Relaxed structures: P3221 SiO2(10-11) on P63/mmc BN(0001)

2 cells of SiO2(10-11) on 12 of BN(0001), with [1-210] along [11-20]; the film is strained by +2.7% and −5.0% in the plane and +0.2% along its normal. The learned potential PET-MAD placed the film on the substrate, for up to three pairs of terminations. DFT then relaxed up to 6 Å on each side of the interface, with the rest of the substrate held and the rest of the film rigid, and the same atoms of each slab alone.

The interface (72 B, 72 N, 72 O and 36 Si atoms), relaxed in r2SCAN+rVV10:
252
Lattice="-5.0046 0 0 0 -13.0023 0 0 0 51.2" pbc="T T F"
N -3.737 -12.28 6.886
N -1.235 -12.28 6.886
B -4.988 -11.557 6.887
B -2.486 -11.557 6.887
N -4.988 -10.113 6.886
N -2.486 -10.113 6.886
B -3.737 -9.39 6.887
B -1.234 -9.39 6.887
N -3.737 -7.946 6.886
N -1.235 -7.946 6.886
B -4.988 -7.223 6.887
B -2.486 -7.223 6.887
N -4.988 -5.779 6.886
N -2.486 -5.779 6.886
B -3.737 -5.056 6.887
B -1.234 -5.056 6.887
N -3.737 -3.611 6.886
N -1.235 -3.611 6.886
B -4.988 -2.889 6.887
B -2.486 -2.889 6.887
N -4.988 -1.444 6.886
N -2.486 -1.444 6.886
B -3.737 -0.722 6.887
B -1.234 -0.722 6.887
B -3.763 -12.289 10.21
B -1.261 -12.289 10.21
N -2.512 -11.567 10.209
N -0.01 -11.567 10.209
B -2.512 -10.122 10.21
B -0.01 -10.122 10.21
N -3.763 -9.4 10.209
N -1.261 -9.4 10.209
B -3.763 -7.955 10.21
B -1.261 -7.955 10.21
N -2.512 -7.233 10.209
N -0.01 -7.233 10.209
B -2.512 -5.788 10.21
B -0.01 -5.788 10.21
N -3.763 -5.066 10.209
N -1.261 -5.066 10.209
B -3.763 -3.621 10.21
B -1.261 -3.621 10.21
N -2.512 -2.898 10.209
N -0.01 -2.898 10.209
B -2.512 -1.454 10.21
B -0.01 -1.454 10.21
N -3.763 -0.732 10.209
N -1.261 -0.732 10.209
N -3.753 -12.28 13.578
N -1.251 -12.28 13.578
B -2.502 -11.558 13.578
B 0 -11.558 13.578
N -2.502 -10.113 13.578
N 0 -10.113 13.578
B -3.753 -9.39 13.578
B -1.251 -9.39 13.578
N -3.753 -7.946 13.578
N -1.251 -7.946 13.578
B -2.502 -7.223 13.578
B 0 -7.223 13.578
N -2.502 -5.779 13.578
N 0 -5.779 13.578
B -3.753 -5.056 13.578
B -1.251 -5.056 13.578
N -3.753 -3.612 13.578
N -1.251 -3.612 13.578
B -2.502 -2.889 13.578
B 0 -2.889 13.578
N -2.502 -1.445 13.578
N 0 -1.445 13.578
B -3.753 -0.722 13.578
B -1.251 -0.722 13.578
B -3.753 -12.28 16.814
B -1.251 -12.28 16.814
N -2.502 -11.558 16.814
N 0 -11.558 16.814
B -2.502 -10.113 16.814
B 0 -10.113 16.814
N -3.753 -9.39 16.814
N -1.251 -9.39 16.814
B -3.753 -7.946 16.814
B -1.251 -7.946 16.814
N -2.502 -7.223 16.814
N 0 -7.223 16.814
B -2.502 -5.779 16.814
B 0 -5.779 16.814
N -3.753 -5.056 16.814
N -1.251 -5.056 16.814
B -3.753 -3.612 16.814
B -1.251 -3.612 16.814
N -2.502 -2.889 16.814
N 0 -2.889 16.814
B -2.502 -1.445 16.814
B 0 -1.445 16.814
N -3.753 -0.722 16.814
N -1.251 -0.722 16.814
N -3.754 -12.263 20.128
N -1.252 -12.264 20.129
B -2.503 -11.54 20.137
B -0.001 -11.539 20.137
N -2.504 -10.096 20.143
N -0.001 -10.095 20.136
B -0.001 -7.206 20.145
N -2.503 -5.762 20.146
N 0 -5.762 20.145
B -3.754 -5.037 20.146
B -1.252 -5.039 20.145
N -3.755 -3.595 20.126
N -1.251 -3.595 20.135
B -5.004 -2.873 20.135
B -2.504 -2.875 20.139
N -2.503 -1.428 20.128
N 0 -1.427 20.129
B -3.754 -0.705 20.119
B -1.252 -0.705 20.127
B -3.756 -9.375 20.15
B -1.252 -9.374 20.153
N -3.755 -7.928 20.156
N -1.252 -7.927 20.153
B -2.503 -7.206 20.153
B -1.222 -12.265 23.332
N -2.492 -11.547 23.253
N -1.269 -5.052 23.347
B -1.233 -3.585 23.336
N -2.475 -2.867 23.297
N -4.989 -11.58 23.416
B -2.551 -10.088 23.374
N -1.301 -9.366 23.389
N -2.554 -7.223 23.449
B -2.537 -5.768 23.404
N -3.777 -5.075 23.429
B -2.411 -1.481 23.422
N -1.195 -0.713 23.384
B -3.733 -12.224 23.456
B -1.339 -7.982 23.529
B -0.022 -5.722 23.51
N -4.994 -2.867 23.516
B -4.986 -1.466 23.598
N -3.793 -9.396 23.659
B -3.762 -7.99 23.661
B -0.1 -10.148 23.937
B -3.702 -3.603 23.851
N -3.655 -0.708 23.906
N -0.07 -7.213 23.959
O -3.485 -3.565 25.337
O -0.432 -10.303 25.434
Si -3.153 -0.508 25.747
Si -0.093 -6.983 25.81
O -2.523 -12.051 25.899
O -0.212 -5.416 26.05
O -3.681 -7.588 26.174
O -2.048 -1.518 26.34
O -4.569 -0.706 26.447
Si -1.503 -10.891 26.459
Si -4.244 -4.218 26.558
O -1.216 -7.647 26.707
O -2.562 -9.806 27.066
Si -2.631 -8.218 27.211
Si -0.67 -1.616 27.194
O -0.22 -3.153 27.282
O -0.728 -11.525 27.728
O -3.244 -4.868 27.665
O -3.052 -7.773 28.708
O -0.826 -1.109 28.723
Si -0.191 -11.057 29.161
O -0.034 -9.445 29.156
Si -2.743 -4.502 29.152
O -2.616 -2.9 29.233
O -3.75 -11.708 29.455
O -1.319 -5.189 29.461
Si -4.078 -8.348 29.836
Si -1.662 -1.813 29.921
O -1.248 -11.454 30.32
O -3.808 -4.928 30.281
O -0.029 -7.207 30.447
Si -2.691 -12.111 30.601
Si -0.227 -5.609 30.572
O -2.589 -0.717 30.629
O -3.207 -8.997 31.029
O -0.705 -2.496 31.029
O -3.208 -11.709 32.068
O -0.706 -5.208 32.068
Si -2.697 -8.58 32.504
Si -0.194 -2.079 32.504
O -2.596 -6.974 32.557
O -0.094 -0.473 32.557
O -1.235 -9.194 32.778
O -3.737 -2.693 32.778
Si -4.143 -12.366 33.213
Si -1.641 -5.865 33.213
O -3.738 -9.04 33.648
O -1.235 -2.539 33.648
O -0.097 -11.26 33.872
Si -0.195 -9.652 33.923
O -2.599 -4.758 33.872
Si -2.697 -3.151 33.923
O -0.705 -6.522 34.359
O -3.207 -0.021 34.359
O -0.706 -9.233 35.397
O -3.208 -2.732 35.397
Si -2.697 -12.606 35.833
Si -0.194 -6.105 35.833
O -2.596 -11 35.886
O -0.094 -4.499 35.886
O -3.737 -6.719 36.107
O -1.235 -0.217 36.107
Si -1.641 -9.89 36.543
Si -4.143 -3.389 36.543
O -1.235 -6.564 36.977
O -3.738 -0.063 36.977
O -2.599 -8.784 37.201
O -0.097 -2.283 37.201
Si -2.697 -7.177 37.253
Si -0.195 -0.676 37.253
O -0.705 -10.548 37.688
O -3.207 -4.046 37.688
O -3.208 -6.758 38.726
O -0.706 -0.257 38.726
Si -0.194 -10.131 39.162
O -0.094 -8.524 39.215
Si -2.697 -3.63 39.162
O -2.596 -2.023 39.215
O -3.772 -10.785 39.503
O -1.269 -4.284 39.503
Si -4.133 -7.419 39.864
Si -1.631 -0.918 39.864
O -1.271 -10.556 40.292
O -3.774 -4.055 40.292
O -2.55 -12.821 40.584
Si -2.702 -11.207 40.645
O -0.047 -6.32 40.584
Si -0.2 -4.706 40.645
O -3.176 -8.146 40.961
O -0.674 -1.645 40.961
O -3.183 -10.792 42.136
O -0.681 -4.291 42.136
O -4.994 -12.596 42.404
Si -2.562 -7.68 42.382
O -2.491 -6.095 42.404
Si -0.06 -1.179 42.382
O -1.152 -8.488 42.605
O -3.655 -1.987 42.605
Si -3.923 -11.723 43.328
Si -1.421 -5.221 43.328
Si -4.928 -9.021 43.416
Si -2.426 -2.52 43.416
O -3.579 -8.23 43.539
O -1.077 -1.729 43.539
O -4.927 -10.484 43.976
O -2.425 -3.983 43.976
O -3.103 -12.628 44.259
O -0.601 -6.127 44.259

The strained slab of P3221 SiO2(10-11) alone (72 O and 36 Si atoms), relaxed in r2SCAN+rVV10:
108
Lattice="-5.0046 0 0 0 -13.0023 0 0 0 32" pbc="T T F"
O -2.692 -12.352 6.749
O -3.294 -2.543 6.74
O -1.737 -9.533 6.874
O -4.756 -5.142 6.895
O -3.804 -7.681 7.038
Si -4.999 -6.694 7.307
Si -2.723 -0.954 7.254
O -1.144 -1.225 7.37
Si -2.193 -10.971 7.579
Si -3.946 -3.83 7.606
O -1.373 -7.223 7.795
Si -2.674 -8.543 7.969
O -3.329 -10.12 8.404
O -2.926 -4.694 8.527
O -3.719 -0.809 8.516
O -0.98 -11.464 8.571
O -0.009 -3.136 8.605
Si -0.163 -1.514 8.622
O -3.105 -7.913 9.509
Si -0.418 -11.021 10.041
O -0.834 -0.97 9.951
Si -2.648 -4.478 10.123
O -0.187 -9.431 10.21
O -2.577 -2.878 10.24
O -4.095 -11.809 10.497
O -1.27 -5.21 10.455
Si -4.06 -8.405 10.748
Si -1.74 -1.767 11.014
O -1.56 -11.403 11.114
O -3.788 -4.92 11.166
O -4.938 -7.202 11.399
Si -2.916 -12.119 11.533
Si -0.176 -5.628 11.564
O -2.753 -0.73 11.66
O -3.215 -8.996 12.013
O -0.713 -2.495 12.013
O -3.217 -11.707 13.052
O -0.714 -5.206 13.052
Si -2.705 -8.579 13.488
O -2.605 -6.973 13.541
Si -0.203 -2.078 13.488
O -0.103 -0.471 13.541
O -1.243 -9.192 13.762
O -3.745 -2.691 13.762
Si -4.151 -12.364 14.197
Si -1.649 -5.863 14.197
O -3.746 -9.038 14.632
O -1.244 -2.537 14.632
O -0.105 -11.258 14.856
Si -0.203 -9.651 14.908
O -2.607 -4.757 14.856
Si -2.705 -3.15 14.908
O -0.713 -6.521 15.343
O -3.215 -0.019 15.343
O -0.714 -9.232 16.381
O -3.217 -2.731 16.381
Si -2.705 -12.605 16.817
Si -0.203 -6.104 16.817
O -2.605 -10.998 16.87
O -0.103 -4.497 16.87
O -3.745 -6.717 17.091
O -1.243 -0.216 17.091
Si -1.649 -9.889 17.527
Si -4.151 -3.388 17.527
O -1.244 -6.563 17.961
O -3.746 -0.062 17.961
O -2.607 -8.783 18.185
Si -2.705 -7.175 18.237
O -0.105 -2.282 18.185
Si -0.203 -0.674 18.237
O -0.713 -10.546 18.672
O -3.215 -4.045 18.672
O -3.217 -6.756 19.71
O -0.714 -0.255 19.71
Si -0.203 -10.129 20.146
Si -2.705 -3.628 20.146
O -0.103 -8.523 20.2
O -2.605 -2.022 20.2
O -3.78 -10.784 20.487
O -1.278 -4.283 20.487
Si -4.141 -7.417 20.848
Si -1.639 -0.916 20.848
O -1.28 -10.554 21.276
O -3.782 -4.053 21.276
O -2.558 -12.819 21.568
Si -2.71 -11.206 21.629
O -0.056 -6.318 21.568
Si -0.208 -4.705 21.629
O -3.184 -8.144 21.945
O -0.682 -1.643 21.945
O -3.191 -10.79 23.119
O -0.689 -4.289 23.119
O -5.002 -12.594 23.388
Si -2.571 -7.678 23.366
O -2.5 -6.093 23.388
Si -0.068 -1.177 23.366
O -1.161 -8.486 23.589
O -3.663 -1.985 23.589
Si -3.932 -11.721 24.312
Si -1.429 -5.22 24.312
Si -4.937 -9.02 24.399
Si -2.434 -2.519 24.399
O -3.587 -8.229 24.523
O -1.085 -1.728 24.523
O -4.935 -10.483 24.96
O -2.433 -3.982 24.96
O -3.112 -12.627 25.243
O -0.609 -6.125 25.243

The interface (72 B, 72 N, 72 O and 36 Si atoms), relaxed in r2SCAN+rVV10:
252
Lattice="-5.0046 0 0 0 -13.0023 0 0 0 53.76" pbc="T T F"
N -3.737 -12.28 7.356
N -1.235 -12.28 7.356
B -4.988 -11.557 7.357
B -2.486 -11.557 7.357
N -4.988 -10.113 7.356
N -2.486 -10.113 7.356
B -3.737 -9.39 7.357
B -1.234 -9.39 7.357
N -3.737 -7.946 7.356
N -1.235 -7.946 7.356
B -4.988 -7.223 7.357
B -2.486 -7.223 7.357
N -4.988 -5.779 7.356
N -2.486 -5.779 7.356
B -3.737 -5.056 7.357
B -1.234 -5.056 7.357
N -3.737 -3.611 7.356
N -1.235 -3.611 7.356
B -4.988 -2.889 7.357
B -2.486 -2.889 7.357
N -4.988 -1.444 7.356
N -2.486 -1.444 7.356
B -3.737 -0.722 7.357
B -1.234 -0.722 7.357
B -3.763 -12.289 10.68
B -1.261 -12.289 10.68
N -2.512 -11.567 10.68
N -0.01 -11.567 10.68
B -2.512 -10.122 10.68
B -0.01 -10.122 10.68
N -3.763 -9.4 10.68
N -1.261 -9.4 10.68
B -3.763 -7.955 10.68
B -1.261 -7.955 10.68
N -2.512 -7.233 10.68
N -0.01 -7.233 10.68
B -2.512 -5.788 10.68
B -0.01 -5.788 10.68
N -3.763 -5.066 10.68
N -1.261 -5.066 10.68
B -3.763 -3.621 10.68
B -1.261 -3.621 10.68
N -2.512 -2.898 10.68
N -0.01 -2.898 10.68
B -2.512 -1.454 10.68
B -0.01 -1.454 10.68
N -3.763 -0.732 10.68
N -1.261 -0.732 10.68
N -3.753 -12.28 14.048
N -1.251 -12.28 14.048
B -2.502 -11.558 14.048
B 0 -11.558 14.048
N -2.502 -10.113 14.048
N 0 -10.113 14.048
B -3.753 -9.39 14.048
B -1.251 -9.39 14.048
N -3.753 -7.946 14.048
N -1.251 -7.946 14.048
B -2.502 -7.223 14.048
B 0 -7.223 14.048
N -2.502 -5.779 14.048
N 0 -5.779 14.048
B -3.753 -5.056 14.048
B -1.251 -5.056 14.048
N -3.753 -3.612 14.048
N -1.251 -3.612 14.048
B -2.502 -2.889 14.048
B 0 -2.889 14.048
N -2.502 -1.445 14.048
N 0 -1.445 14.048
B -3.753 -0.722 14.048
B -1.251 -0.722 14.048
B -3.753 -12.28 17.284
B -1.251 -12.28 17.284
N -2.502 -11.558 17.284
N 0 -11.558 17.284
B -2.502 -10.113 17.284
B 0 -10.113 17.284
N -3.753 -9.39 17.284
N -1.251 -9.39 17.284
B -3.753 -7.946 17.284
B -1.251 -7.946 17.284
N -2.502 -7.223 17.284
N 0 -7.223 17.284
B -2.502 -5.779 17.284
B 0 -5.779 17.284
N -3.753 -5.056 17.284
N -1.251 -5.056 17.284
B -3.753 -3.612 17.284
B -1.251 -3.612 17.284
N -2.502 -2.889 17.284
N 0 -2.889 17.284
B -2.502 -1.445 17.284
B 0 -1.445 17.284
N -3.753 -0.722 17.284
N -1.251 -0.722 17.284
N -4.995 -5.737 20.548
N -4.994 -10.073 20.626
N -2.492 -10.073 20.626
B -3.743 -9.346 20.609
B -1.241 -9.347 20.605
N -3.743 -7.907 20.557
N -1.241 -7.906 20.563
B -4.993 -7.185 20.569
B -2.493 -7.185 20.567
N -2.492 -5.737 20.552
B -3.743 -5.019 20.566
B -1.241 -5.018 20.566
N -3.743 -3.569 20.603
N -1.241 -3.569 20.6
B -4.995 -2.85 20.622
B -2.492 -2.85 20.623
N -3.743 -12.239 20.685
N -1.241 -12.239 20.683
B -4.994 -11.512 20.663
B -2.493 -11.512 20.663
N -4.995 -1.403 20.671
N -2.492 -1.403 20.675
B -3.744 -0.68 20.675
B -1.241 -0.68 20.67
N -4.982 -7.08 23.637
B -1.215 -7.793 23.734
N -2.455 -7.082 23.733
B -4.973 -5.662 23.726
B -2.456 -5.661 23.767
N -3.714 -4.917 23.823
N -1.211 -4.904 23.789
B -4.956 -9.979 23.939
B -2.469 -9.978 23.929
N -3.714 -9.292 23.9
N -1.21 -9.273 23.889
B -3.709 -3.502 23.975
B -1.203 -3.503 24.02
N -4.964 -11.467 24.098
N -2.456 -11.467 24.076
N -2.454 -2.762 24.145
N -4.958 -2.747 24.056
B -3.708 -12.162 24.197
B -3.737 -7.77 24.151
B -1.208 -12.112 24.278
B -4.919 -1.379 24.372
B -2.488 -1.379 24.411
N -3.701 -0.614 24.379
N -1.196 -0.621 24.813
O -3.864 -7.551 25.68
O -0.667 -3.233 26.738
Si -1.119 -0.378 26.654
O -1.352 -11.781 26.766
O -3.069 -9.761 26.908
Si -3.217 -8.134 26.969
O -4.682 -0.708 27.227
O -1.726 -7.572 27.306
O -2.228 -1.1 27.578
Si -2.253 -10.838 27.734
Si -0.038 -4.082 27.824
O -4.187 -7.781 28.249
O -0.524 -5.504 28.302
Si -3.517 -0.426 28.292
Si -0.644 -7.136 28.392
O -3.288 -11.84 28.485
O -1.298 -10.123 28.826
O -3.816 -3.614 28.756
O -3.834 -0.98 29.786
O -1.187 -7.45 29.89
Si -3.278 -4.057 30.234
O -0.661 -12.171 30.295
Si -0.771 -10.554 30.285
O -3.096 -5.651 30.252
O -1.837 -3.377 30.508
O -4.327 -9.928 30.566
Si -2.177 -6.772 30.956
Si -4.706 -0.266 30.969
O -1.821 -10.124 31.431
O -4.352 -3.638 31.361
O -3.152 -7.857 31.628
Si -3.267 -9.464 31.683
Si -0.781 -2.971 31.674
O -0.644 -1.369 31.659
O -3.782 -12.59 32.114
O -1.28 -6.089 32.114
O -3.783 -9.879 33.152
O -1.281 -3.377 33.152
O -0.669 -8.112 33.642
Si -0.769 -6.506 33.588
O -3.171 -1.611 33.642
Si -3.271 -0.005 33.588
O -1.81 -12.393 33.863
O -4.312 -5.892 33.863
Si -4.718 -9.221 34.298
Si -2.215 -2.72 34.298
O -4.312 -12.548 34.733
O -1.81 -6.046 34.733
Si -0.77 -11.935 35.008
O -0.671 -10.328 34.957
Si -3.272 -5.434 35.008
O -3.174 -3.827 34.957
O -3.782 -8.564 35.444
O -1.28 -2.063 35.444
O -1.281 -12.354 36.482
O -3.783 -5.853 36.482
Si -3.271 -8.981 36.918
Si -0.769 -2.48 36.918
O -3.171 -10.588 36.971
O -0.669 -4.087 36.971
O -1.81 -8.368 37.192
O -4.312 -1.867 37.192
Si -2.215 -11.697 37.627
Si -4.718 -5.196 37.627
O -4.312 -8.522 38.062
O -1.81 -2.021 38.062
O -3.174 -12.803 38.286
Si -0.77 -7.909 38.338
O -0.671 -6.302 38.286
Si -3.272 -1.408 38.338
O -1.28 -11.04 38.773
O -3.782 -4.539 38.773
O -1.281 -8.329 39.811
O -3.783 -1.827 39.811
Si -0.769 -11.457 40.247
Si -3.271 -4.955 40.247
O -3.171 -6.562 40.3
O -0.669 -0.061 40.3
O -4.326 -10.815 40.556
O -1.824 -4.313 40.556
Si -2.183 -7.645 40.962
Si -4.686 -1.144 40.962
O -1.799 -10.976 41.414
O -4.302 -4.475 41.414
Si -3.259 -10.345 41.659
O -3.132 -8.751 41.651
Si -0.757 -3.844 41.659
O -0.63 -2.25 41.651
O -1.185 -6.989 42.033
O -3.687 -0.488 42.033
O -3.804 -10.751 43.164
O -1.301 -4.25 43.164
Si -0.624 -7.258 43.537
Si -3.126 -0.756 43.537
O -4.147 -6.647 43.592
O -1.645 -0.145 43.592
O -0.619 -8.912 43.72
O -3.121 -2.41 43.72
Si -0.015 -10.297 44.082
Si -2.517 -3.796 44.082
O -1.678 -6.723 44.592
O -4.18 -0.222 44.592
Si -3.247 -6.515 45.008
Si -0.745 -0.014 45.008
O -0.699 -11.265 45.085
O -3.202 -4.764 45.085
O -3.866 -7.348 46.128
O -1.363 -0.847 46.128

The strained slab of P3221 SiO2(10-11) alone (72 O and 36 Si atoms), relaxed in r2SCAN+rVV10:
108
Lattice="-5.0046 0 0 0 -13.0023 0 0 0 34.56" pbc="T T F"
O -3.87 -7.678 6.953
Si -3.228 -8.183 8.24
O -1.368 -12.37 8.339
O -2.904 -9.882 8.323
O -0.755 -2.543 8.419
O -1.769 -7.577 8.744
Si -0.788 -0.822 8.882
O -4.201 -0.718 9.024
Si -2.086 -10.986 9.112
O -0.578 -5.265 9.204
Si -0.146 -3.771 9.237
O -4.189 -7.695 9.592
Si -0.617 -6.985 9.629
O -1.018 -10.216 10.077
O -1.774 -1.101 10.134
O -3.061 -11.749 10.208
Si -3.203 -0.34 10.247
O -3.97 -3.44 10.258
O -1.084 -6.926 11.215
O -3.851 -0.92 11.59
Si -0.832 -10.424 11.665
O -0.634 -12.021 11.821
O -3.179 -5.46 11.78
Si -3.387 -3.882 11.755
O -1.942 -3.206 12.024
O -4.565 -9.594 12.151
Si -2.115 -6.538 12.383
Si -4.795 -0.098 12.609
O -2.052 -10.083 12.665
O -4.466 -3.432 12.849
O -3.009 -7.709 13.032
Si -3.354 -9.279 13.145
Si -0.887 -2.768 13.184
O -0.798 -1.161 13.254
O -3.801 -12.38 13.639
O -1.299 -5.878 13.639
O -3.803 -9.668 14.677
O -1.3 -3.167 14.677
Si -3.291 -12.797 15.113
Si -0.789 -6.295 15.113
O -0.688 -7.902 15.167
O -3.191 -1.401 15.167
O -1.829 -12.183 15.388
O -4.332 -5.682 15.388
Si -4.737 -9.011 15.823
Si -2.235 -2.51 15.823
O -4.332 -12.337 16.258
O -1.83 -5.836 16.258
Si -0.789 -11.725 16.533
O -0.691 -10.117 16.482
Si -3.292 -5.223 16.533
O -3.193 -3.616 16.482
O -3.801 -8.354 16.968
O -1.299 -1.853 16.968
O -1.3 -12.144 18.007
O -3.803 -5.643 18.007
Si -3.291 -8.771 18.443
Si -0.789 -2.27 18.443
O -3.191 -10.377 18.496
O -0.688 -3.876 18.496
O -1.829 -8.157 18.717
O -4.332 -1.656 18.717
Si -2.235 -11.487 19.152
Si -4.737 -4.985 19.152
O -4.332 -8.312 19.587
O -1.83 -1.81 19.587
O -3.193 -12.593 19.811
O -0.691 -6.092 19.811
Si -0.789 -7.699 19.863
Si -3.292 -1.198 19.863
O -1.299 -10.829 20.298
O -3.801 -4.328 20.298
O -1.3 -8.118 21.336
O -3.803 -1.617 21.336
O -0.688 -12.853 21.825
Si -0.789 -11.246 21.772
O -3.191 -6.352 21.825
Si -3.291 -4.745 21.772
O -4.346 -10.604 22.081
O -1.844 -4.103 22.081
Si -2.203 -7.434 22.487
Si -4.705 -0.933 22.487
O -1.819 -10.766 22.939
O -4.321 -4.264 22.939
Si -3.279 -10.134 23.184
O -3.152 -8.54 23.175
Si -0.776 -3.633 23.184
O -0.65 -2.039 23.175
O -1.204 -6.779 23.558
O -3.707 -0.278 23.558
O -3.823 -10.541 24.689
O -1.321 -4.04 24.689
O -1.665 -12.937 25.117
Si -0.643 -7.047 25.062
O -4.167 -6.436 25.117
Si -3.145 -0.546 25.062
O -0.638 -8.701 25.245
O -3.141 -2.2 25.245
Si -0.034 -10.087 25.607
Si -2.537 -3.586 25.607
O -1.698 -6.513 26.117
O -4.2 -0.012 26.117
Si -0.764 -12.806 26.533
Si -3.267 -6.305 26.533
O -0.719 -11.055 26.61
O -3.221 -4.553 26.61
O -3.885 -7.138 27.653
O -1.383 -0.637 27.653
